Relaxed surfaces of ZnWO4 (P2/c)

Miller indices refer to the conventional cell with roughly a = 4.7 Å, b = 5.7 Å, c = 4.9 Å, beta = 90.6°. A slab's termination, or an adsorbate's site, needn't be the most stable one. Unless it was free, the lattice is the bulk crystal's, which may come from another functional.

A (010) slab (16 O, 4 W and 4 Zn atoms), relaxed in r2SCAN+rVV10:
24
Lattice="4.6562 0 0 -0.0406 4.9018 0 0 0 24.7397" pbc="T T F"
O 3.503 2.784 7.355
O 1.093 4.569 7.355
Zn 2.318 1.225 7.889
W -0.03 3.676 8.41
O 3.621 0.273 8.936
O 1.015 2.178 8.936
O 3.619 2.748 10.108
O 0.976 4.605 10.108
W -0.01 1.225 10.583
Zn 2.298 3.676 11.326
O 3.46 0.472 11.685
O 1.176 1.979 11.685
O 3.439 2.923 13.054
O 1.156 4.43 13.054
Zn 2.318 1.225 13.414
W -0.03 3.676 14.157
O 3.639 0.297 14.631
O 0.997 2.154 14.631
O 3.601 2.724 15.804
O 0.994 4.628 15.804
W -0.01 1.225 16.329
Zn 2.298 3.676 16.851
O 3.523 0.333 17.384
O 1.113 2.118 17.384

A (010) slab (24 O, 6 W and 6 Zn atoms), relaxed in r2SCAN+rVV10 with the first 16 atoms held:
36
Lattice="4.6562 0 0 -0.0406 4.9018 0 0 0 30.4368" pbc="T T F"
O 3.458 0.474 11.673
O 1.178 1.977 11.673
O 3.438 2.925 13.067
O 1.158 4.428 13.067
Zn 2.318 1.225 13.388
W -0.03 3.676 14.174
O 3.639 0.314 14.617
O 0.997 2.137 14.617
O 3.619 2.764 15.82
O 0.977 4.588 15.82
W -0.01 1.225 16.263
Zn 2.298 3.676 17.049
O 3.458 0.474 17.37
O 1.178 1.977 17.37
O 3.438 2.925 18.764
O 1.158 4.428 18.764
O 3.501 2.785 7.349
O 1.094 4.567 7.349
Zn 2.318 1.225 7.88
W -0.03 3.676 8.403
O 3.622 0.274 8.927
O 1.014 2.177 8.927
O 3.619 2.749 10.102
O 0.976 4.604 10.102
W -0.01 1.225 10.571
Zn 2.298 3.676 11.327
Zn 2.318 1.225 19.11
W -0.03 3.676 19.865
O 3.639 0.298 20.335
O 0.997 2.153 20.335
O 3.602 2.725 21.51
O 0.994 4.628 21.51
W -0.01 1.225 22.034
Zn 2.298 3.676 22.557
O 3.521 0.334 23.088
O 1.115 2.117 23.088
